Relaxed structures: Pm-3m CsBr(100) on Fm-3m MgO(100)

2 cells of CsBr(100) on 4 of MgO(100), with [01-1] along [011]; the film is strained by −2.0% and −2.0% in the plane and +1.1% along its normal. The learned potential PET-MAD placed the film on the substrate, for up to three pairs of terminations. DFT then relaxed up to 6 Å on each side of the interface, with the rest of the substrate held and the rest of the film rigid, and the same atoms of each slab alone.

The interface (10 Br, 10 Cs, 36 Mg and 36 O atoms), relaxed in r2SCAN+rVV10:
92
Lattice="5.9181 0 0 0 5.9181 0 0 0 56" pbc="T T F"
Mg 2.956 0 7.631
Mg 5.915 0 7.631
O 1.477 1.479 7.615
O 4.436 1.479 7.615
Mg 2.956 2.959 7.631
Mg 5.915 2.959 7.631
O 1.477 4.438 7.615
O 4.436 4.438 7.615
O 2.956 -0.001 9.738
O 5.915 -0.001 9.738
Mg 1.477 1.479 9.719
Mg 4.436 1.479 9.719
O 2.956 2.958 9.738
O 5.915 2.958 9.738
Mg 1.477 4.438 9.719
Mg 4.436 4.438 9.719
Mg 2.957 0 11.814
Mg 5.916 0 11.814
O 1.478 1.479 11.831
O 4.437 1.479 11.831
Mg 2.957 2.959 11.814
Mg 5.916 2.959 11.814
O 1.478 4.438 11.831
O 4.437 4.438 11.831
O 0 0 13.914
O 2.959 0 13.914
Mg 1.48 1.48 13.914
Mg 4.439 1.48 13.914
O 0 2.959 13.914
O 2.959 2.959 13.914
Mg 1.48 4.439 13.914
Mg 4.439 4.439 13.914
Mg 0 0 16.006
Mg 2.959 0 16.006
O 1.48 1.48 16.006
O 4.439 1.48 16.006
Mg 0 2.959 16.006
Mg 2.959 2.959 16.006
O 1.48 4.439 16.006
O 4.439 4.439 16.006
O 0 0 18.099
O 2.959 0 18.099
Mg 1.48 1.48 18.099
Mg 4.439 1.48 18.099
O 0 2.959 18.099
O 2.959 2.959 18.099
Mg 1.48 4.439 18.099
Mg 4.439 4.439 18.099
Mg 0 0 20.2
Mg 2.959 0 20.198
O 1.479 1.478 20.202
O 4.44 1.478 20.202
Mg 0 2.959 20.198
Mg 2.96 2.959 20.201
O 1.479 4.439 20.202
O 4.44 4.439 20.202
O 0 0 22.314
O 2.96 0 22.3
Mg 1.476 1.475 22.306
Mg 4.443 1.475 22.306
O 0 2.959 22.3
O 2.96 2.958 22.293
Mg 1.476 4.442 22.305
Mg 4.443 4.442 22.306
O 1.488 1.487 24.431
O 4.432 1.486 24.435
Mg 0.001 2.959 24.371
Mg 2.96 2.959 24.359
O 1.489 4.43 24.429
O 4.432 4.431 24.433
Mg 2.96 5.918 24.371
Mg 0.002 5.917 24.459
Br 0.058 5.89 27.396
Cs 0.067 2.93 29.133
Cs 3.021 5.896 29.133
Br 3.028 2.935 31.213
Br 0.068 5.892 31.41
Cs 0.069 2.934 33.467
Cs 3.028 5.893 33.467
Br 3.028 2.934 35.627
Br 0.069 5.893 35.627
Cs 0.069 2.934 37.787
Cs 3.028 5.893 37.787
Br 3.028 2.934 39.946
Br 0.069 5.893 39.946
Cs 0.069 2.934 42.106
Cs 3.028 5.893 42.106
Br 3.023 2.933 44.174
Br 0.066 5.892 44.32
Cs 0.073 2.94 46.425
Cs 3.026 5.892 46.42
Br 3.032 2.938 48.274

The strained slab of Pm-3m CsBr(100) alone (10 Br and 10 Cs atoms), relaxed in r2SCAN+rVV10:
20
Lattice="5.9181 0 0 0 5.9181 0 0 0 34.56" pbc="T T F"
Br 0.072 5.894 6.826
Cs 0.087 2.934 8.641
Cs 3.032 5.907 8.634
Br 3.044 2.941 10.715
Br 0.082 5.897 10.899
Cs 0.082 2.938 12.966
Cs 3.041 5.897 12.966
Br 3.041 2.938 15.126
Br 0.082 5.897 15.126
Cs 0.082 2.938 17.285
Cs 3.041 5.897 17.285
Br 3.041 2.938 19.445
Br 0.082 5.897 19.445
Cs 0.082 2.938 21.605
Cs 3.041 5.897 21.605
Br 3.036 2.937 23.673
Br 0.079 5.896 23.818
Cs 0.086 2.944 25.924
Cs 3.039 5.896 25.919
Br 3.045 2.942 27.772

The interface (10 Br, 10 Cs, 36 Mg and 36 O atoms), relaxed in r2SCAN+rVV10:
92
Lattice="5.9181 0 0 0 5.9181 0 0 0 53.76" pbc="T T F"
Mg 2.956 0 6.634
Mg 5.915 0 6.634
O 1.477 1.479 6.618
O 4.436 1.479 6.618
Mg 2.956 2.959 6.634
Mg 5.915 2.959 6.634
O 1.477 4.438 6.618
O 4.436 4.438 6.618
O 2.956 -0.001 8.741
O 5.915 -0.001 8.741
Mg 1.477 1.479 8.723
Mg 4.436 1.479 8.723
O 2.956 2.958 8.741
O 5.915 2.958 8.741
Mg 1.477 4.438 8.723
Mg 4.436 4.438 8.723
Mg 2.957 0 10.817
Mg 5.916 0 10.817
O 1.478 1.479 10.834
O 4.437 1.479 10.834
Mg 2.957 2.959 10.817
Mg 5.916 2.959 10.817
O 1.478 4.438 10.834
O 4.437 4.438 10.834
O 0 0 12.917
O 2.959 0 12.917
Mg 1.48 1.48 12.917
Mg 4.439 1.48 12.917
O 0 2.959 12.917
O 2.959 2.959 12.917
Mg 1.48 4.439 12.917
Mg 4.439 4.439 12.917
Mg 0 0 15.009
Mg 2.959 0 15.009
O 1.48 1.48 15.009
O 4.439 1.48 15.009
Mg 0 2.959 15.009
Mg 2.959 2.959 15.009
O 1.48 4.439 15.009
O 4.439 4.439 15.009
O 0 0 17.102
O 2.959 0 17.102
Mg 1.48 1.48 17.102
Mg 4.439 1.48 17.102
O 0 2.959 17.102
O 2.959 2.959 17.102
Mg 1.48 4.439 17.102
Mg 4.439 4.439 17.102
Mg 0.001 -0.001 19.198
O 1.481 1.479 19.202
O 4.438 1.48 19.202
Mg 0.001 2.959 19.198
Mg 2.96 2.96 19.198
O 1.481 4.439 19.202
O 4.439 4.439 19.202
Mg 2.96 5.917 19.198
Mg 1.489 1.479 21.298
Mg 4.432 1.479 21.298
O 0.001 2.96 21.292
O 2.96 2.962 21.302
Mg 1.486 4.439 21.304
Mg 4.435 4.439 21.304
O 0.001 5.917 21.292
O 2.96 5.915 21.302
Mg 0.002 2.941 23.35
Mg 0.002 0.018 23.351
Mg 2.961 0.003 23.409
O 1.48 1.48 23.412
O 4.442 1.48 23.412
Mg 2.961 2.956 23.409
O 1.473 4.438 23.436
O 4.448 4.438 23.436
Cs 0.003 4.425 26.44
Br 0.001 1.466 28.048
Br 2.963 4.425 28.027
Cs 2.958 1.463 30.05
Cs 0.014 4.428 30.331
Br 0.011 1.469 32.367
Br 2.97 4.428 32.367
Cs 2.97 1.469 34.527
Cs 0.011 4.428 34.527
Br 0.011 1.469 36.687
Br 2.97 4.428 36.687
Cs 2.97 1.469 38.846
Cs 0.011 4.428 38.846
Br 0.011 1.469 41.006
Br 2.97 4.428 41.006
Cs 2.969 1.467 43.076
Cs 0.008 4.427 43.26
Br 0.012 1.47 45.339
Br 2.97 4.422 45.342
Cs 2.969 1.461 47.152

The strained slab of Pm-3m CsBr(100) alone (10 Br and 10 Cs atoms), relaxed in r2SCAN+rVV10:
20
Lattice="5.9181 0 0 0 5.9181 0 0 0 34.56" pbc="T T F"
Cs 0.016 4.427 6.893
Br 0.017 1.469 8.622
Br 2.976 4.43 8.623
Cs 2.975 1.471 10.681
Cs 0.016 4.431 10.914
Br 0.017 1.473 12.965
Br 2.976 4.432 12.965
Cs 2.976 1.473 15.125
Cs 0.017 4.432 15.125
Br 0.017 1.473 17.285
Br 2.976 4.432 17.285
Cs 2.976 1.473 19.444
Cs 0.017 4.432 19.444
Br 0.017 1.473 21.604
Br 2.976 4.432 21.604
Cs 2.975 1.471 23.674
Cs 0.014 4.431 23.858
Br 0.018 1.474 25.937
Br 2.975 4.426 25.94
Cs 2.975 1.466 27.75
